Relaxed structures from a DFT study of these cases:
- a Si vacancy with added H near the interface of SiO2 on Si(001) (model 3)
- a Si vacancy near the interface of SiO2 on Si(001) (model 3)

They can include metastable forms and reference structures, such as a clean host or a free molecule. Learned potentials proposed many of the starting structures, and made any amorphous part.

A periodic cell (H6O69Si132, charge +2), relaxed in r2SCAN:
207
Lattice="10.8886 0 0 0 10.8886 0 0.5359 0.1607 30.0152" pbc="T T T"
O 2.803 8.201 0.17
O 8.315 2.708 0.264
Si 4.404 4.105 0.616
Si 1.651 7.101 0.595
Si 3.928 9.323 0.619
Si 1.279 1.29 0.705
Si 9.133 9.101 0.732
Si 7.245 1.561 0.767
Si 9.431 3.781 0.832
Si 7.442 7.375 0.766
Si 2.818 5.41 1.852
Si 2.82 0.041 1.978
Si 8.307 5.521 1.988
Si 0.079 8.208 1.978
Si 5.57 8.211 1.951
Si 5.667 2.768 2.067
Si 8.297 10.842 2.105
Si 0.043 2.619 2.182
Si 4.214 1.393 3.337
Si 1.478 4.097 3.323
Si 4.204 6.77 3.265
Si 1.443 9.572 3.349
Si 6.959 4.167 3.414
Si 9.701 6.798 3.389
Si 6.83 9.57 3.414
Si 9.62 1.275 3.519
Si 2.838 2.746 4.707
Si 5.526 5.477 4.746
Si 2.834 8.156 4.655
Si 8.262 8.175 4.713
Si 5.52 0.046 4.779
Si 8.279 2.736 4.78
Si 0.152 5.439 4.751
Si 0.126 10.848 4.834
Si 1.484 1.386 6.1
Si 6.896 1.395 6.129
Si 4.163 4.111 6.104
Si 9.668 4.083 6.11
Si 1.496 6.825 6.088
Si 6.909 6.826 6.093
Si 4.16 9.524 6.07
Si 9.609 9.506 6.135
Si 8.28 5.445 7.444
Si 11.007 2.718 7.491
Si 5.542 2.767 7.465
Si 2.805 5.466 7.503
Si 10.992 8.147 7.468
Si 5.531 8.182 7.455
Si 2.819 10.89 7.452
Si 8.262 10.905 7.498
Si 4.178 1.396 8.78
Si 6.92 4.109 8.824
Si 4.192 6.827 8.847
Si 9.632 6.782 8.823
Si 1.449 9.539 8.81
Si 6.889 9.527 8.832
Si 9.631 1.384 8.864
Si 1.42 4.1 8.88
Si 5.499 10.925 10.143
Si 2.84 2.731 10.176
Si 8.261 2.769 10.232
Si 5.59 5.474 10.201
Si 8.261 8.128 10.168
Si 2.799 8.189 10.189
Si 10.992 10.883 10.203
Si 10.895 5.421 10.276
Si 6.905 1.346 11.519
Si 1.478 1.389 11.524
Si 4.246 4.102 11.545
Si 1.468 6.767 11.53
Si 9.618 9.471 11.504
Si 4.138 9.62 11.514
Si 6.917 6.819 11.615
Si 9.469 4.131 11.748
Si 5.548 8.293 12.81
Si 8.217 10.806 12.823
Si 5.45 2.579 12.857
Si 11.025 2.752 12.88
Si 2.905 5.47 12.894
Si 10.935 8.066 12.855
Si 2.811 10.947 12.948
Si 8.009 5.504 13.322
Si 9.602 1.306 14.038
Si 1.417 9.441 14.11
Si 1.566 4.074 14.22
Si 4.296 6.921 14.167
Si 6.895 9.523 14.291
Si 4.205 1.371 14.426
Si 9.659 6.804 14.415
Si 6.048 5.779 15.338
Si 10.902 10.767 15.426
Si 8.431 2.588 15.543
Si 2.833 8.206 15.517
Si 11.149 5.402 15.625
Si 3.066 3.003 15.725
Si 8.293 8.231 15.695
Si 5.607 10.893 15.728
O 1.09 0.927 16.07
Si 4.435 4.631 16.635
Si 10.109 3.664 16.771
Si 1.911 6.545 16.879
Si 4.016 9.624 16.912
Si 7.297 1.115 17.007
Si 9.459 9.76 16.966
Si 0.856 2.034 17.24
O 2.356 2.682 17.216
O 3.276 5.676 17.202
Si 6.944 7.081 17.23
O 8.393 10.888 17.517
H 3.106 10.549 17.646
O 5.238 4.059 17.913
H 9.691 4.01 18.138
O 1.207 7.097 18.24
O 10.161 8.956 18.2
O 6.834 1.988 18.294
Si 5.39 8.488 18.378
O 0.349 1.233 18.54
Si 6.384 3.441 18.862
O 9.632 6.436 18.937
O 7.653 4.452 18.952
Si 10.742 7.63 18.96
Si 8.057 6.026 19.148
O 6.025 9.779 19.192
O 4.79 7.476 19.517
Si 10.939 1.223 20.14
O 5.74 3.243 20.303
O 11.148 8.099 20.445
O 9.347 1.132 20.476
O 4.744 0.816 20.65
O 0.649 2.603 20.685
O 7.759 6.364 20.714
Si 5.683 10.393 20.673
O 0.739 10.759 20.723
O 3.226 2.898 21.03
Si 4.574 7.663 21.128
Si 4.721 2.349 21.184
O 7.073 10.834 21.335
O 1.607 4.954 21.401
Si 10.991 9.415 21.384
O 3.056 7.247 21.472
O 4.904 9.216 21.477
Si 8.629 0.193 21.605
Si 1.768 3.334 21.589
O 9.398 9.656 21.589
O 5.551 6.707 21.974
Si 7.042 6.125 22.167
Si 2.353 6.06 22.322
O 7.007 4.559 22.596
O 5.274 2.5 22.697
O 0.82 9.163 22.796
O 8.785 0.886 23.045
O 1.488 2.831 23.092
O 3.502 5.23 23.105
O 1.379 6.689 23.438
O 7.745 6.963 23.358
Si 6.243 3.483 23.555
H 1.95 3.231 23.836
Si 0.695 8.054 23.966
O 10.05 7.728 24.265
O 7.26 2.547 24.388
Si 8.121 1.18 24.482
O 5.363 4.312 24.635
Si 3.954 5.093 24.642
Si 8.608 7.21 24.705
O 7.197 10.797 24.925
O 2.773 4.198 25.318
O 4.093 6.544 25.327
O 1.381 8.609 25.301
O 9.341 1.416 25.517
O 8.727 5.801 25.517
O 7.978 8.357 25.671
O 5.456 8.816 25.722
Si 6.901 9.543 25.918
H 2.854 10.589 25.887
O 0.774 2.682 26.152
Si 4.566 7.642 26.419
Si 2.171 9.421 26.45
Si 10.173 2.223 26.632
Si 2.05 3.557 26.611
O 9.372 3.594 26.989
Si 8.979 5.172 26.986
O 3.27 8.373 27.066
O 3.126 2.601 27.346
O 5.299 4.144 27.423
O 6.941 10.161 27.43
O 5.423 6.827 27.544
O 1.642 4.762 27.603
O 1.124 9.937 27.584
O 5.393 1.437 27.737
O 10.19 6.018 27.691
O 7.621 5.34 27.845
O 10.372 1.182 27.874
Si 4.581 2.805 28.006
Si 6.037 5.434 28.096
Si 6.161 0.215 28.481
Si 0.583 5.52 28.549
Si 11.036 10.759 28.568
O 9.917 9.741 29.183
O 1.377 6.724 29.29
O 5.097 10.19 29.306
H 7.686 7.288 29.352
O 7.214 0.907 29.497
O 4.428 3.091 29.604
O 10.911 4.463 29.635
H 2.344 2.398 29.737
O 5.772 5.347 29.711
O 0.947 0.333 29.902

A periodic cell (H6O69Si132, charge +3, net moment 1 μB), relaxed in r2SCAN:
207
Lattice="10.8886 0 0 0 10.8886 0 0.5359 0.1607 30.0152" pbc="T T T"
O 2.797 8.202 0.162
O 8.317 2.7 0.259
Si 4.397 4.098 0.581
Si 1.642 7.101 0.562
Si 3.927 9.323 0.592
Si 1.269 1.28 0.669
Si 7.242 1.553 0.736
Si 7.429 7.364 0.734
Si 9.118 9.092 0.693
Si 9.432 3.781 0.807
Si 2.814 5.408 1.843
Si 5.567 8.204 1.939
Si 2.813 0.042 1.961
Si 8.297 5.519 1.975
Si 0.066 8.209 1.966
Si 5.654 2.759 2.053
Si 8.295 10.832 2.097
Si 0.053 2.62 2.164
Si 4.197 6.769 3.243
Si 4.207 1.386 3.321
Si 1.475 4.097 3.31
Si 1.437 9.571 3.321
Si 6.948 4.16 3.386
Si 9.69 6.796 3.372
Si 6.826 9.564 3.4
Si 9.617 1.28 3.488
Si 2.834 2.744 4.703
Si 0.143 5.438 4.742
Si 5.522 5.476 4.737
Si 2.827 8.155 4.65
Si 8.258 8.171 4.712
Si 5.515 0.043 4.771
Si 8.27 2.736 4.771
Si 0.12 10.845 4.822
Si 1.474 1.383 6.087
Si 6.892 1.391 6.118
Si 4.161 4.111 6.092
Si 9.656 4.084 6.096
Si 1.487 6.823 6.076
Si 6.902 6.821 6.082
Si 4.154 9.522 6.059
Si 9.603 9.506 6.123
Si 8.274 5.445 7.444
Si 5.524 8.178 7.447
Si 2.813 10.889 7.447
Si 10.994 2.718 7.481
Si 5.54 2.768 7.463
Si 2.799 5.465 7.499
Si 10.99 8.149 7.467
Si 8.256 10.903 7.495
Si 4.171 1.395 8.771
Si 6.917 4.108 8.824
Si 4.188 6.826 8.84
Si 9.627 6.786 8.819
Si 1.446 9.537 8.808
Si 6.88 9.522 8.82
Si 9.626 1.381 8.858
Si 1.408 4.098 8.863
Si 5.501 10.925 10.134
Si 2.832 2.739 10.164
Si 8.257 2.761 10.231
Si 5.58 5.475 10.2
Si 8.255 8.134 10.166
Si 2.8 8.189 10.191
Si 10.992 10.884 10.202
Si 10.895 5.423 10.27
Si 1.485 1.389 11.519
Si 6.881 1.354 11.511
Si 4.224 4.098 11.526
Si 1.464 6.768 11.529
Si 9.611 9.48 11.507
Si 4.139 9.623 11.512
Si 6.913 6.824 11.61
Si 9.469 4.13 11.74
Si 5.55 8.3 12.811
Si 8.2 10.82 12.822
Si 5.466 2.633 12.858
Si 11.043 2.767 12.869
Si 2.904 5.472 12.892
Si 10.93 8.069 12.855
Si 2.82 10.955 12.953
Si 8.021 5.509 13.289
Si 9.621 1.315 14.013
Si 1.417 9.445 14.107
Si 1.58 4.069 14.23
Si 4.3 6.921 14.167
Si 6.902 9.524 14.297
Si 4.225 1.381 14.402
Si 9.659 6.798 14.41
Si 6.047 5.774 15.346
Si 10.904 10.767 15.445
Si 2.836 8.212 15.52
Si 0.279 5.41 15.625
Si 8.614 2.468 15.699
Si 3.095 2.989 15.72
Si 8.304 8.227 15.697
Si 5.611 10.898 15.725
O 1.109 0.925 16.061
Si 4.443 4.624 16.635
Si 10.2 3.687 16.86
Si 1.926 6.548 16.889
Si 4.022 9.629 16.911
Si 9.467 9.742 16.985
Si 7.285 1.067 17.064
O 2.418 2.641 17.224
O 3.285 5.67 17.201
Si 6.951 7.075 17.225
Si 0.919 2.004 17.264
H 3.115 10.552 17.65
O 8.384 10.841 17.564
O 5.248 4.042 17.905
H 9.789 4 18.236
O 10.187 8.939 18.203
O 6.823 1.967 18.325
O 1.222 7.08 18.254
Si 5.397 8.486 18.373
O 0.387 1.19 18.541
Si 6.387 3.436 18.87
O 7.669 4.435 18.926
O 9.639 6.424 18.931
Si 10.755 7.613 18.974
Si 8.064 6.012 19.139
O 6.027 9.782 19.179
O 4.794 7.474 19.507
Si 10.957 1.2 20.143
O 5.741 3.264 20.312
O 9.362 1.108 20.458
O 11.152 8.082 20.459
O 4.763 0.824 20.638
O 0.655 2.593 20.667
O 7.754 6.346 20.7
Si 5.689 10.393 20.665
O 0.755 10.742 20.738
O 3.227 2.889 21.025
Si 4.574 7.664 21.119
Si 4.726 2.352 21.184
O 7.083 10.818 21.327
O 1.611 4.948 21.384
Si 11 9.4 21.398
O 3.056 7.243 21.458
O 4.9 9.219 21.462
Si 8.638 0.182 21.596
Si 1.769 3.328 21.577
O 9.408 9.646 21.599
O 5.553 6.71 21.965
Si 7.04 6.12 22.156
Si 2.358 6.052 22.305
O 7.006 4.557 22.594
O 5.276 2.495 22.698
O 0.827 9.148 22.811
O 8.79 0.895 23.028
O 1.478 2.829 23.079
O 3.512 5.221 23.083
O 7.75 6.963 23.338
O 1.392 6.672 23.433
Si 6.245 3.481 23.553
H 1.943 3.228 23.821
Si 0.702 8.028 23.969
O 10.06 7.694 24.268
O 7.263 2.546 24.387
Si 8.123 1.178 24.465
O 5.364 4.31 24.634
Si 3.955 5.091 24.622
Si 8.607 7.197 24.689
O 7.202 10.791 24.905
O 2.77 4.202 25.299
O 4.091 6.543 25.31
O 1.379 8.575 25.314
O 9.341 1.404 25.507
O 8.702 5.785 25.502
O 7.983 8.348 25.655
O 5.459 8.811 25.7
Si 6.906 9.535 25.89
H 2.846 10.577 25.863
O 0.772 2.68 26.134
Si 4.572 7.639 26.398
Si 2.176 9.407 26.44
Si 10.173 2.216 26.612
Si 2.051 3.552 26.585
O 9.371 3.584 26.983
Si 8.973 5.16 26.965
O 3.285 8.373 27.063
O 3.127 2.592 27.317
O 5.304 4.136 27.409
O 6.945 10.15 27.408
O 5.432 6.822 27.523
O 1.65 4.749 27.596
O 1.14 9.928 27.587
O 5.395 1.432 27.721
O 10.191 6.012 27.66
O 7.628 5.329 27.849
O 10.38 1.18 27.862
Si 4.578 2.799 27.977
Si 6.041 5.429 28.073
Si 6.164 0.206 28.449
Si 0.581 5.516 28.516
Si 11.033 10.751 28.547
O 9.905 9.731 29.153
O 1.371 6.725 29.263
H 7.668 7.277 29.323
O 5.101 10.186 29.287
O 7.217 0.895 29.474
O 4.413 3.084 29.581
O 10.905 4.473 29.618
H 2.324 2.37 29.679
O 5.766 5.344 29.693
O 0.916 0.313 29.908

A periodic cell (H6O69Si132, charge +4), relaxed in r2SCAN:
207
Lattice="10.8886 0 0 0 10.8886 0 0.5359 0.1607 30.0152" pbc="T T T"
O 2.796 8.21 0.164
O 8.32 2.706 0.263
Si 1.64 7.109 0.544
Si 4.399 4.1 0.565
Si 3.929 9.33 0.579
Si 1.267 1.282 0.652
Si 7.244 1.557 0.721
Si 7.425 7.366 0.717
Si 9.113 9.093 0.675
Si 9.437 3.789 0.798
Si 2.816 5.414 1.841
Si 5.569 8.209 1.933
Si 2.813 0.05 1.956
Si 8.294 5.527 1.972
Si 0.062 8.217 1.964
Si 5.653 2.763 2.054
Si 8.298 10.834 2.097
Si 0.062 2.626 2.158
Si 4.197 6.777 3.234
Si 4.208 1.389 3.318
Si 1.477 4.105 3.307
Si 1.438 9.578 3.312
Si 6.95 4.167 3.38
Si 9.689 6.803 3.369
Si 6.827 9.567 3.395
Si 9.619 1.29 3.476
Si 2.835 2.75 4.701
Si 0.145 5.445 4.74
Si 5.521 5.487 4.736
Si 2.828 8.161 4.65
Si 8.259 8.177 4.712
Si 5.516 0.047 4.768
Si 8.272 2.743 4.772
Si 0.12 10.851 4.819
Si 1.476 1.389 6.084
Si 6.894 1.395 6.113
Si 4.163 4.118 6.087
Si 9.661 4.091 6.096
Si 1.488 6.829 6.073
Si 6.905 6.829 6.083
Si 4.155 9.529 6.058
Si 9.604 9.513 6.122
Si 8.278 5.454 7.443
Si 5.523 8.187 7.447
Si 2.811 10.891 7.445
Si 10.999 2.722 7.483
Si 5.543 2.775 7.455
Si 2.802 5.472 7.497
Si 10.992 8.155 7.466
Si 8.258 10.912 7.492
Si 4.173 1.403 8.763
Si 6.919 4.112 8.816
Si 4.188 6.833 8.838
Si 9.629 6.793 8.82
Si 1.448 9.541 8.811
Si 6.887 9.529 8.821
Si 9.629 1.385 8.858
Si 1.41 4.112 8.864
Si 5.486 10.922 10.126
Si 2.826 2.729 10.158
Si 8.265 2.775 10.222
Si 5.594 5.486 10.188
Si 8.258 8.142 10.167
Si 2.797 8.188 10.191
Si 10.989 10.885 10.202
Si 10.895 5.431 10.272
Si 6.908 1.347 11.5
Si 1.475 1.395 11.523
Si 4.206 4.138 11.512
Si 1.461 6.775 11.534
Si 9.611 9.485 11.514
Si 4.138 9.619 11.515
Si 6.917 6.832 11.61
Si 9.471 4.136 11.744
Si 5.33 2.517 12.739
Si 5.551 8.3 12.813
Si 8.201 10.817 12.841
Si 11.04 2.772 12.877
Si 2.889 5.48 12.908
Si 10.927 8.072 12.861
Si 2.805 10.945 12.94
Si 8.031 5.519 13.279
Si 9.622 1.321 14.026
Si 1.413 9.444 14.123
Si 1.572 4.07 14.244
Si 4.3 6.922 14.172
Si 6.901 9.517 14.304
Si 4.213 1.368 14.43
Si 9.66 6.798 14.421
Si 6.048 5.766 15.335
Si 2.838 8.211 15.531
Si 10.901 10.769 15.461
Si 11.164 5.409 15.641
Si 8.642 2.457 15.739
Si 3.089 2.996 15.734
Si 8.304 8.222 15.706
Si 5.619 10.889 15.736
O 1.114 0.928 16.061
Si 4.443 4.628 16.65
Si 10.218 3.685 16.895
Si 1.924 6.551 16.904
Si 4.021 9.63 16.92
Si 9.468 9.736 17.004
Si 7.287 1.062 17.084
O 2.429 2.63 17.235
O 3.283 5.67 17.206
Si 6.956 7.061 17.232
Si 0.93 1.99 17.282
O 8.378 10.828 17.578
H 3.115 10.556 17.656
O 5.262 4.05 17.907
O 10.191 8.931 18.211
O 6.814 1.963 18.334
H 9.814 3.991 18.274
O 1.225 7.078 18.268
Si 5.393 8.479 18.381
O 0.392 1.163 18.544
Si 6.389 3.434 18.884
O 7.679 4.425 18.926
O 9.644 6.419 18.936
Si 10.758 7.609 18.993
Si 8.073 6 19.152
O 6.027 9.776 19.175
O 4.785 7.466 19.504
Si 10.963 1.188 20.151
O 5.736 3.268 20.319
O 9.367 1.097 20.456
O 11.153 8.079 20.474
O 4.772 0.822 20.635
O 0.661 2.59 20.65
O 7.753 6.34 20.703
Si 5.692 10.388 20.668
O 0.764 10.736 20.752
O 3.228 2.881 21.029
Si 4.567 7.658 21.121
Si 4.726 2.347 21.192
O 7.091 10.803 21.32
O 1.61 4.943 21.38
Si 11.009 9.398 21.419
O 3.049 7.24 21.457
O 4.898 9.213 21.457
Si 8.643 0.177 21.601
Si 1.767 3.324 21.574
O 9.418 9.645 21.619
O 5.549 6.702 21.958
Si 7.035 6.115 22.161
Si 2.356 6.045 22.305
O 7.005 4.552 22.595
O 5.28 2.488 22.704
O 0.841 9.141 22.826
O 8.784 0.907 23.024
O 1.466 2.82 23.072
O 3.515 5.216 23.078
O 7.739 6.964 23.34
O 1.393 6.66 23.438
Si 6.245 3.478 23.558
H 1.932 3.213 23.817
Si 0.702 8.015 23.977
O 10.056 7.684 24.255
O 7.263 2.549 24.399
Si 8.122 1.18 24.465
O 5.364 4.31 24.636
Si 3.955 5.091 24.618
Si 8.604 7.194 24.685
O 7.203 10.789 24.899
O 2.77 4.2 25.294
O 4.087 6.541 25.31
O 1.364 8.552 25.334
O 9.34 1.399 25.51
O 8.696 5.781 25.498
O 7.987 8.347 25.655
O 5.462 8.81 25.693
H 2.832 10.569 25.84
Si 6.909 9.532 25.881
O 0.771 2.679 26.128
Si 4.573 7.641 26.391
Si 2.175 9.402 26.435
Si 10.174 2.217 26.607
Si 2.049 3.552 26.577
O 9.373 3.584 26.986
Si 8.97 5.159 26.958
O 3.292 8.379 27.063
O 3.122 2.592 27.317
O 5.3 4.14 27.407
O 6.947 10.15 27.402
O 5.433 6.827 27.521
O 1.649 4.749 27.59
O 1.151 9.933 27.594
O 5.396 1.436 27.714
O 10.185 6.016 27.657
O 7.628 5.327 27.85
O 10.384 1.186 27.864
Si 4.575 2.801 27.968
Si 6.041 5.433 28.063
Si 6.167 0.21 28.434
Si 0.58 5.523 28.501
Si 11.035 10.755 28.538
O 9.903 9.732 29.142
O 1.371 6.734 29.251
H 7.662 7.276 29.308
O 5.105 10.194 29.282
O 7.218 0.9 29.466
O 4.412 3.083 29.577
O 10.911 4.489 29.62
H 2.32 2.365 29.655
O 5.766 5.349 29.688
O 0.903 0.31 29.917

A periodic cell (H6O69Si132, charge +2), relaxed in r2SCAN:
207
Lattice="10.8886 0 0 0 10.8886 0 0.5359 0.1607 30.0152" pbc="T T T"
O 8.337 2.708 0.243
O 2.823 8.197 0.155
Si 4.404 4.112 0.612
Si 1.666 7.108 0.587
Si 3.944 9.319 0.614
Si 1.297 1.278 0.69
Si 7.263 1.566 0.75
Si 7.461 7.376 0.748
Si 9.145 9.099 0.724
Si 9.454 3.781 0.811
Si 2.832 5.417 1.846
Si 5.594 8.211 1.934
Si 2.844 0.041 1.962
Si 5.687 2.775 2.043
Si 8.335 5.523 1.957
Si 0.1 8.217 1.965
Si 8.32 10.848 2.089
Si 0.072 2.626 2.157
Si 4.237 6.768 3.249
Si 4.244 1.389 3.311
Si 1.502 4.095 3.309
Si 1.473 9.576 3.332
Si 6.996 4.167 3.38
Si 9.727 6.796 3.363
Si 6.858 9.57 3.395
Si 9.654 1.279 3.498
Si 2.873 8.161 4.63
Si 2.872 2.742 4.678
Si 8.312 2.748 4.748
Si 0.178 5.442 4.726
Si 5.577 5.474 4.717
Si 8.297 8.175 4.684
Si 5.55 0.048 4.753
Si 0.168 10.86 4.812
Si 1.538 6.82 6.049
Si 1.532 1.386 6.089
Si 6.936 1.397 6.091
Si 4.223 4.091 6.058
Si 9.699 4.088 6.087
Si 6.952 6.83 6.072
Si 4.2 9.523 6.051
Si 9.655 9.503 6.095
Si 5.575 2.744 7.441
Si 2.877 5.457 7.43
Si 8.323 5.456 7.426
Si 0.157 8.155 7.424
Si 5.585 8.192 7.431
Si 2.872 10.888 7.44
Si 8.308 10.909 7.436
Si 0.161 2.736 7.459
Si 4.243 1.355 8.793
Si 9.679 1.368 8.806
Si 1.52 4.102 8.809
Si 6.948 4.103 8.778
Si 4.238 6.812 8.792
Si 9.697 6.807 8.791
Si 1.502 9.525 8.789
Si 6.954 9.55 8.795
Si 2.888 2.721 10.141
Si 8.29 2.742 10.148
Si 8.332 8.179 10.128
Si 5.613 5.466 10.153
Si 11.049 5.466 10.178
Si 2.868 8.166 10.154
Si 5.601 10.903 10.176
Si 11.037 10.88 10.158
Si 1.542 1.343 11.488
Si 6.957 1.383 11.541
Si 4.259 4.078 11.489
Si 9.642 4.116 11.491
Si 6.989 6.83 11.499
Si 4.247 9.504 11.51
Si 9.672 9.523 11.516
Si 1.526 6.828 11.561
Si 11.02 2.725 12.757
Si 5.604 2.781 12.918
Si 2.954 5.442 12.876
Si 8.298 5.483 12.914
Si 5.629 8.153 12.881
Si 11.017 8.184 12.916
Si 2.906 10.867 12.867
Si 8.301 10.873 12.876
Si 9.683 1.397 14.136
Si 1.469 4.085 14.094
Si 4.282 1.324 14.237
Si 4.393 6.719 14.248
Si 1.565 9.504 14.245
Si 6.889 4.208 14.28
Si 9.66 6.832 14.305
Si 6.921 9.554 14.27
Si 2.71 2.595 15.397
Si 11.158 0.15 15.534
Si 8.34 2.769 15.548
Si 11.067 5.417 15.539
Si 2.954 8.071 15.576
Si 8.337 8.282 15.645
Si 5.611 10.921 15.697
O 1.393 1.469 16.208
Si 10.018 3.793 16.839
Si 1.754 6.509 16.873
Si 4.029 9.642 16.902
Si 7.284 1.215 16.956
Si 9.537 9.899 16.964
Si 3.283 3.815 17.344
O 2.866 5.383 17.315
O 8.414 0.11 17.436
Si 7.047 7.438 17.405
H 3.017 10.57 17.491
Si 0.789 2.335 17.596
O 4.813 3.762 17.855
H 9.532 4.257 18.147
O 2.137 3.011 18.231
O 1.05 7.15 18.192
O 10.077 9.041 18.241
O 6.764 2.054 18.256
Si 5.389 8.671 18.476
O 11.046 1.219 18.567
Si 6.121 3.447 18.79
O 7.254 4.623 18.775
O 9.505 6.474 18.937
Si 10.616 7.67 18.964
Si 7.908 6.095 19.15
O 5.974 9.94 19.335
O 4.789 7.58 19.547
Si 10.791 1.211 20.192
O 5.585 3.26 20.283
O 9.206 1.124 20.532
O 11.03 8.1 20.459
O 0.522 2.596 20.711
O 7.712 6.304 20.746
O 0.612 10.755 20.747
O 4.616 0.844 20.783
Si 5.587 10.453 20.833
O 3.106 2.919 21.111
Si 4.609 2.395 21.247
Si 4.529 7.687 21.161
O 1.506 4.968 21.418
O 3.01 7.224 21.442
Si 10.876 9.405 21.412
O 6.955 10.889 21.547
Si 1.632 3.346 21.624
O 4.817 9.232 21.577
O 9.284 9.649 21.638
Si 8.535 0.198 21.703
O 5.51 6.72 21.991
Si 6.994 6.12 22.199
Si 2.301 6.059 22.319
O 6.968 4.556 22.626
O 5.205 2.555 22.735
O 0.745 9.163 22.801
O 8.804 0.904 23.118
O 1.316 2.868 23.126
O 3.457 5.227 23.09
O 1.359 6.708 23.448
O 7.709 6.964 23.375
Si 6.199 3.501 23.598
H 1.801 3.248 23.867
Si 0.658 8.061 23.981
O 10.021 7.715 24.283
O 7.207 2.545 24.417
Si 8.09 1.192 24.536
Si 3.901 5.107 24.635
O 5.326 4.354 24.66
Si 8.577 7.203 24.722
O 7.168 10.795 24.934
O 2.728 4.192 25.292
O 4.025 6.562 25.315
O 1.352 8.633 25.301
O 8.703 5.793 25.526
O 9.288 1.431 25.589
O 7.951 8.353 25.683
O 5.429 8.814 25.709
Si 6.873 9.538 25.923
H 2.849 10.598 25.863
O 0.749 2.688 26.173
Si 4.532 7.647 26.409
Si 2.157 9.444 26.443
Si 2.034 3.564 26.609
Si 10.153 2.239 26.679
O 9.359 3.614 27.027
Si 8.968 5.19 27.005
O 3.247 8.39 27.062
O 3.125 2.616 27.329
O 5.307 4.143 27.418
O 6.924 10.157 27.429
O 5.395 6.824 27.519
O 1.646 4.791 27.58
O 1.121 9.976 27.573
O 5.385 1.442 27.733
O 10.188 6.041 27.689
O 10.369 1.205 27.919
O 7.611 5.371 27.857
Si 4.576 2.813 28.002
Si 6.023 5.445 28.092
Si 6.158 0.224 28.48
Si 0.588 5.537 28.538
Si 11.032 10.766 28.583
O 9.917 9.731 29.169
O 1.383 6.736 29.282
H 7.703 7.3 29.333
O 5.098 10.198 29.301
O 7.225 0.915 29.477
O 4.415 3.104 29.596
O 10.927 4.459 29.605
H 2.343 2.351 29.681
O 5.754 5.365 29.702
O 0.941 0.307 29.926
